Relaxed surfaces of InSc3Ir4 (Im-3m)

Miller indices refer to the conventional cell with roughly a = 6.5 Å. A slab's termination, or an adsorbate's site, needn't be the most stable one. Unless it was free, the lattice is the bulk crystal's, which may come from another functional.

A (110) slab (3 In, 12 Ir and 9 Sc atoms), relaxed in r2SCAN with the first 8 atoms held:
24
Lattice="5.5567 0 0 -1.8522 5.2389 0 0 0 26.2426" pbc="T T F"
Sc 0 0 11.987
Ir 2.778 0 11.987
Ir -0.926 2.619 11.987
In 1.852 2.619 11.987
Ir 0.926 1.31 14.256
Sc 3.704 1.31 14.256
Sc 0 3.929 14.256
Ir 2.778 3.929 14.256
In 0 0 7.224
Sc 1.852 2.619 7.379
Ir 2.778 0 7.614
Ir -0.926 2.619 7.614
Ir 0.915 1.295 9.712
Sc 3.707 1.308 9.693
Sc -0.002 3.931 9.693
Ir 2.789 3.944 9.712
Ir 2.778 0 16.538
Ir -0.926 2.619 16.538
Sc 1.852 2.619 16.51
In 0 0 16.559
Ir 1.058 1.496 18.692
Ir 2.646 3.743 18.692
Sc 3.888 1.18 18.866
Sc -0.184 4.059 18.866

A (211) slab (4 In, 16 Ir and 12 Sc atoms), relaxed in r2SCAN:
32
Lattice="5.5567 0 0 0 9.0741 0 0 0 25.3779" pbc="T T F"
Sc 5.405 2.174 7.544
Ir 2.648 2.332 7.83
In 3.603 8.936 8.56
Sc 3.744 4.604 8.723
Ir 0.895 4.321 8.781
Ir 0.812 0.12 8.91
Sc 1.709 6.788 9.873
Ir 4.525 2.27 10.133
Ir 4.517 6.861 10.062
Sc 1.786 2.285 10.199
Sc 5.513 0.022 11.378
Ir 2.769 4.61 11.351
In 5.532 4.558 11.373
Ir 2.756 9.059 11.362
Ir 0.974 6.826 12.586
Sc 3.716 6.824 12.627
Ir 0.878 2.289 12.791
Sc 3.693 2.287 12.751
In 1.877 0.021 14.005
Ir 4.64 0.073 14.027
Ir 4.653 4.522 14.016
Sc 1.896 4.559 14
Sc 0.067 6.822 15.179
Ir 2.884 6.807 15.245
Ir 2.892 2.324 15.316
Sc 0.143 2.251 15.505
Ir 1.04 4.657 16.468
Ir 0.958 8.858 16.597
Sc 3.665 0.067 16.655
In 3.806 4.399 16.818
Ir 4.761 6.869 17.548
Sc 2.004 6.712 17.834

A (321) slab (6 In, 24 Ir and 18 Sc atoms), relaxed in r2SCAN with the first 16 atoms held:
48
Lattice="5.5567 0 0 -1.8522 13.8609 0 0 0 24.3316" pbc="T T F"
In 1.852 3.96 10.88
Ir 4.631 3.96 10.88
Ir 0.926 10.891 10.88
Sc 3.704 10.891 10.88
Sc 0 1.485 11.737
Ir 2.778 1.485 11.737
Ir -0.926 8.416 11.737
Sc 1.852 8.416 11.737
Sc 0 5.94 12.595
Ir 2.778 5.94 12.595
Ir -0.926 12.871 12.595
In 1.852 12.871 12.595
Ir 0.926 3.465 13.452
Sc 3.704 3.465 13.452
Sc 0 10.396 13.452
Ir 2.778 10.396 13.452
In 5.433 0.028 7.385
Sc 1.801 7.037 7.507
Ir 4.614 6.702 7.708
Ir 0.799 13.803 7.706
Sc 1.765 11.397 8.25
Sc 0.09 4.387 8.254
Ir 2.784 4.674 8.368
Ir -1.114 11.459 8.479
Sc 3.548 2.034 9.04
In -0.075 8.981 8.965
Ir 0.752 1.954 9.211
Ir 2.715 8.931 9.211
Ir 0.915 6.484 10.032
Sc -0.067 13.364 10.043
Ir 2.689 13.4 10.023
Sc 3.703 6.448 10.058
Sc 1.921 0.987 14.251
Ir 4.706 1.004 14.31
Ir 0.933 7.902 14.301
In 3.706 7.909 14.291
Ir 4.713 5.411 15.121
Sc 3.8 12.399 15.201
Sc 1.926 5.398 15.313
Ir 1.039 12.398 15.263
Ir 2.865 2.86 15.885
Ir -0.77 9.933 15.855
Sc 1.957 9.95 16.118
In 0.057 3.075 16.245
Ir 1.185 0.591 16.596
Ir 2.446 7.509 16.708
Sc -0.176 7.461 16.779
Sc 3.857 0.536 16.856

A (111) slab (6 In, 24 Ir and 18 Sc atoms), relaxed in r2SCAN with the first 20 atoms held:
48
Lattice="9.0741 0 0 4.537 7.8584 0 0 0 26.0134" pbc="T T F"
Ir 0 0 11.154
Ir 4.537 0 11.154
Ir 2.269 3.929 11.154
Ir 6.806 3.929 11.154
Sc 2.269 1.31 12.081
Sc 6.806 1.31 12.081
Sc 4.537 5.239 12.081
In 9.074 5.239 12.081
Ir 4.537 2.619 13.007
Ir 9.074 2.619 13.007
Ir 6.806 6.549 13.007
Ir 11.343 6.549 13.007
In 0 0 13.933
Sc 4.537 0 13.933
Sc 2.269 3.929 13.933
Sc 6.806 3.929 13.933
Ir 2.269 1.31 14.859
Ir 6.806 1.31 14.859
Ir 4.537 5.239 14.859
Ir 9.074 5.239 14.859
Ir 6.843 6.485 7.868
Ir 11.305 6.485 7.868
In 9.074 0.115 8.199
Sc 4.537 0.029 8.376
Sc 2.303 3.907 8.39
Sc 6.771 3.907 8.39
Ir 9.074 5.194 9.24
Ir 4.537 5.248 9.333
Ir 2.225 1.292 9.373
Ir 6.849 1.292 9.373
In 4.537 2.61 10.11
Sc 9.074 2.602 10.138
Sc 6.813 6.536 10.292
Sc 11.335 6.536 10.292
In 4.537 2.614 15.719
Sc 9.074 2.655 15.735
Sc 6.805 6.561 15.871
Sc 11.343 6.561 15.871
Ir 9.074 7.796 16.609
Ir 9.074 0.085 16.731
Ir 6.776 4.005 16.688
Ir 11.372 4.005 16.688
Sc 2.49 1.403 17.659
Sc 6.584 1.403 17.659
In 9.074 5.231 17.705
Sc 4.537 5.432 17.674
Ir 9.074 2.24 18.145
Ir 4.537 3.042 18.345
